Relaxed structures from a DFT study of atomic N adsorbed on Al/Ni-terminated NiAl(110) precovered with 10.7 O per nm²

They can include metastable forms and reference structures, such as a clean host or a free molecule. Learned potentials proposed many of the starting structures, and made any amorphous part.

A slab (Al32NNi32O10), relaxed in rev-vdW-DF2 with the first 32 atoms held:
75
Lattice="9.9787 0 0 -3.3262 9.408 0 0 0 20" pbc="T T F"
Ni 0 0 6
Al 2.495 0 6
Ni 4.989 0 6
Al 7.484 0 6
Al -0.832 2.352 6
Ni 1.663 2.352 6
Al 4.158 2.352 6
Ni 6.652 2.352 6
Ni -1.663 4.704 6
Al 0.832 4.704 6
Ni 3.326 4.704 6
Al 5.821 4.704 6
Al -2.495 7.056 6
Ni 0 7.056 6
Al 2.495 7.056 6
Ni 4.989 7.056 6
Al 0.832 1.176 8.037
Ni 3.326 1.176 8.037
Al 5.821 1.176 8.037
Ni 8.316 1.176 8.037
Ni 0 3.528 8.037
Al 2.495 3.528 8.037
Ni 4.989 3.528 8.037
Al 7.484 3.528 8.037
Al -0.832 5.88 8.037
Ni 1.663 5.88 8.037
Al 4.158 5.88 8.037
Ni 6.653 5.88 8.037
Ni -1.663 8.232 8.037
Al 0.832 8.232 8.037
Ni 3.326 8.232 8.037
Al 5.821 8.232 8.037
Al 0.849 4.727 9.899
Al 4.137 9.376 9.89
Al 2.489 7.045 10.001
Ni 0.027 0.014 10.097
Al 2.484 0.016 10.055
Ni 1.705 2.339 10.082
Al 4.189 2.33 10.067
Ni 6.659 2.381 10.097
Ni 3.385 4.678 10.111
Al 5.842 4.698 10.055
Ni 8.292 4.737 10.082
Ni 4.979 6.996 10.143
Ni -0.042 7.101 10.111
Al 7.455 7.077 10.067
Ni 1.613 9.377 10.143
Al -0.83 2.353 10.172
Ni 8.102 0.87 11.818
Ni 0.212 3.824 11.848
Ni 1.575 5.752 11.82
Ni 3.392 8.321 11.791
Ni 3.417 1.107 11.937
Ni 5.1 3.48 11.927
Ni 6.56 5.94 11.937
Ni -1.743 8.318 11.927
N -0.83 2.351 12.374
Al 2.556 3.557 12.41
Al -0.822 5.946 12.409
Al 0.702 1.28 12.58
Al 7.628 3.438 12.58
Al 3.98 6.048 12.781
Al 1.052 8.118 12.781
O 2.486 7.04 13.124
O 2.162 2.034 13.199
O 7.853 5.066 13.198
O 3.87 4.367 13.251
O -0.496 7.454 13.251
O 6.266 2.694 13.399
O -2.871 9.155 13.399
O 4.569 0.307 13.468
Al 6.164 0.971 13.48
O 5.422 6.76 13.468
Al 5.516 8.485 13.48
O 7.558 0.102 14.058

A slab (Al32NNi32O10), relaxed in rev-vdW-DF2 with the first 32 atoms held:
75
Lattice="9.9787 0 0 -3.3262 9.408 0 0 0 20" pbc="T T F"
Ni 0 0 6
Al 2.495 0 6
Ni 4.989 0 6
Al 7.484 0 6
Al -0.832 2.352 6
Ni 1.663 2.352 6
Al 4.158 2.352 6
Ni 6.652 2.352 6
Ni -1.663 4.704 6
Al 0.832 4.704 6
Ni 3.326 4.704 6
Al 5.821 4.704 6
Al -2.495 7.056 6
Ni 0 7.056 6
Al 2.495 7.056 6
Ni 4.989 7.056 6
Al 0.832 1.176 8.037
Ni 3.326 1.176 8.037
Al 5.821 1.176 8.037
Ni 8.316 1.176 8.037
Ni 0 3.528 8.037
Al 2.495 3.528 8.037
Ni 4.989 3.528 8.037
Al 7.484 3.528 8.037
Al -0.832 5.88 8.037
Ni 1.663 5.88 8.037
Al 4.158 5.88 8.037
Ni 6.653 5.88 8.037
Ni -1.663 8.232 8.037
Al 0.832 8.232 8.037
Ni 3.326 8.232 8.037
Al 5.821 8.232 8.037
Al 0.877 4.768 9.931
Al 4.111 9.343 9.943
Al 4.168 2.349 10.043
Al 2.498 7.063 9.979
Al 7.476 7.065 10.042
Ni 0.007 0.03 10.115
Al 2.463 0.02 10.065
Ni 4.924 0.012 10.092
Ni 1.662 2.34 10.118
Al 9.142 2.348 10.109
Ni 6.675 2.368 10.115
Ni 3.388 4.679 10.112
Al 5.85 4.681 10.066
Ni 8.303 4.701 10.118
Ni 5.021 6.999 10.092
Ni -0.045 7.107 10.111
Ni 0.187 3.797 11.79
Ni 1.723 5.969 11.822
Ni 8.053 0.809 11.883
Ni 3.252 1.266 11.909
Ni 5.044 3.455 11.92
Ni 6.758 5.844 11.91
Ni 3.282 8.174 11.912
Ni -1.756 8.264 11.918
Al 4.184 5.887 12.389
Al 0.826 8.262 12.388
Al 0.623 1.3 12.595
Al 7.666 3.375 12.596
O 9.127 2.329 12.865
Al 2.267 3.779 13.153
Al -0.524 5.753 13.15
O 4.36 0.37 13.306
O 2.028 2.076 13.328
O 3.877 4.38 13.287
O 7.929 4.96 13.327
O 5.544 6.589 13.307
O -0.494 7.471 13.284
Al 5.972 0.968 13.352
O 6.242 2.671 13.368
Al 5.57 8.308 13.353
O -2.893 9.13 13.368
N 4.004 9.194 13.424
O 0.943 4.867 13.607

A slab (Al32NNi32O10), relaxed in rev-vdW-DF2 with the first 32 atoms held:
75
Lattice="9.9787 0 0 -3.3262 9.408 0 0 0 20" pbc="T T F"
Ni 0 0 6
Al 2.495 0 6
Ni 4.989 0 6
Al 7.484 0 6
Al -0.832 2.352 6
Ni 1.663 2.352 6
Al 4.158 2.352 6
Ni 6.652 2.352 6
Ni -1.663 4.704 6
Al 0.832 4.704 6
Ni 3.326 4.704 6
Al 5.821 4.704 6
Al -2.495 7.056 6
Ni 0 7.056 6
Al 2.495 7.056 6
Ni 4.989 7.056 6
Al 0.832 1.176 8.037
Ni 3.326 1.176 8.037
Al 5.821 1.176 8.037
Ni 8.316 1.176 8.037
Ni 0 3.528 8.037
Al 2.495 3.528 8.037
Ni 4.989 3.528 8.037
Al 7.484 3.528 8.037
Al -0.832 5.88 8.037
Ni 1.663 5.88 8.037
Al 4.158 5.88 8.037
Ni 6.653 5.88 8.037
Ni -1.663 8.232 8.037
Al 0.832 8.232 8.037
Ni 3.326 8.232 8.037
Al 5.821 8.232 8.037
Al 7.484 0 9.919
Al 0.831 4.704 9.888
Al 2.495 0 10.043
Al 5.821 4.704 10.043
Ni 0.043 0.055 10.129
Ni 1.698 2.318 10.108
Al 4.199 2.323 10.062
Al -0.831 2.352 10.057
Ni 6.69 2.411 10.129
Ni 3.369 4.682 10.109
Ni 8.272 4.725 10.109
Ni 4.952 6.997 10.13
Ni -0.035 7.09 10.109
Al 2.494 7.056 10.057
Al 7.443 7.085 10.063
Ni 1.62 9.353 10.129
Ni 0.159 3.752 11.822
Ni 1.504 5.655 11.822
Ni 8.154 0.948 11.897
Ni 3.393 1.107 11.918
Ni 5.075 3.489 11.918
Ni 6.566 5.919 11.918
Ni -1.728 8.3 11.918
Ni 3.487 8.46 11.897
Al 2.511 3.516 12.411
Al -0.848 5.892 12.412
Al 0.65 1.294 12.616
Al 7.656 3.397 12.618
Al 3.985 6.011 12.619
Al 1.013 8.114 12.62
O -0.813 2.379 12.908
O 2.475 7.029 12.909
O 2.146 1.998 13.211
O 3.82 4.367 13.213
O 7.821 5.041 13.212
O -0.483 7.41 13.213
O 4.483 0.269 13.425
O 6.23 2.739 13.422
O 5.412 6.668 13.424
O -2.82 9.139 13.422
N 7.484 0 13.47
Al 6.018 1.036 13.461
Al 5.624 8.371 13.46

A slab (Al32Ni32O10), relaxed in rev-vdW-DF2 with the first 32 atoms held:
74
Lattice="9.9787 0 0 -3.3262 9.408 0 0 0 20" pbc="T T F"
Ni 0 0 6
Al 2.495 0 6
Ni 4.989 0 6
Al 7.484 0 6
Al -0.832 2.352 6
Ni 1.663 2.352 6
Al 4.158 2.352 6
Ni 6.652 2.352 6
Ni -1.663 4.704 6
Al 0.832 4.704 6
Ni 3.326 4.704 6
Al 5.821 4.704 6
Al -2.495 7.056 6
Ni 0 7.056 6
Al 2.495 7.056 6
Ni 4.989 7.056 6
Al 0.832 1.176 8.037
Ni 3.326 1.176 8.037
Al 5.821 1.176 8.037
Ni 8.316 1.176 8.037
Ni 0 3.528 8.037
Al 2.495 3.528 8.037
Ni 4.989 3.528 8.037
Al 7.484 3.528 8.037
Al -0.832 5.88 8.037
Ni 1.663 5.88 8.037
Al 4.158 5.88 8.037
Ni 6.653 5.88 8.037
Ni -1.663 8.232 8.037
Al 0.832 8.232 8.037
Ni 3.326 8.232 8.037
Al 5.821 8.232 8.037
Al 7.523 0.053 9.932
Al 0.799 4.657 9.93
Al 4.179 2.334 10.049
Al -0.829 2.354 9.983
Al 5.798 4.719 10.048
Al 7.463 7.069 10.049
Al -0.807 9.39 10.048
Ni 1.719 2.314 10.093
Ni 6.633 2.406 10.117
Ni 3.345 4.694 10.124
Ni 8.264 4.742 10.093
Ni 4.971 7.034 10.129
Ni -0.013 7.068 10.124
Al 2.494 7.053 10.096
Ni -3.266 9.406 10.117
Ni 1.651 9.382 10.129
Ni 8.366 1.244 11.836
Ni -0.021 3.495 11.848
Ni 1.434 5.553 11.848
Ni 3.52 8.503 11.809
Ni 3.434 1.094 11.912
Ni 4.993 3.517 11.91
Ni 6.543 5.952 11.912
Ni -1.671 8.23 11.91
Al 0.78 1.195 12.449
Al 7.522 3.484 12.449
Al 2.417 3.503 12.501
Al -0.827 5.796 12.5
Al 3.944 6.012 12.648
Al 1.03 8.072 12.647
O 2.469 7.016 12.918
Al 6.102 1.03 13.229
O 2.196 1.924 13.226
O 3.761 4.368 13.237
O 7.737 5.062 13.225
O -0.459 7.351 13.236
Al 5.593 8.446 13.229
O 4.575 0.243 13.389
O 6.191 2.743 13.357
O 5.36 6.745 13.389
O -2.8 9.101 13.358
O 7.568 0.115 13.61
